Relaxed structures from a DFT study of gaseous AlH2I; name: dihydridoiodoaluminium

They can include metastable forms and fragments. An ion may have rearranged or come apart. Learned potentials proposed many of the starting structures.

The cation of AlH2I (1 Al, 2 H and 1 I atoms, charge +1, doublet), relaxed in ωB97X-D3(BJ):
4
pbc="F F F"
Al 0.174 0.171 -0.37
H 0.597 -1.041 -1.246
H 0.077 1.714 -0.215
I -0.849 -0.845 1.83

The anion of AlH2I (1 Al, 2 H and 1 I atoms, charge -1, doublet), relaxed in ωB97X-D3(BJ):
4
pbc="F F F"
Al 0.173 0.552 -0.078
H 1.56 -0.146 -0.549
H -0.96 0.547 -1.239
I -0.773 -0.953 1.866
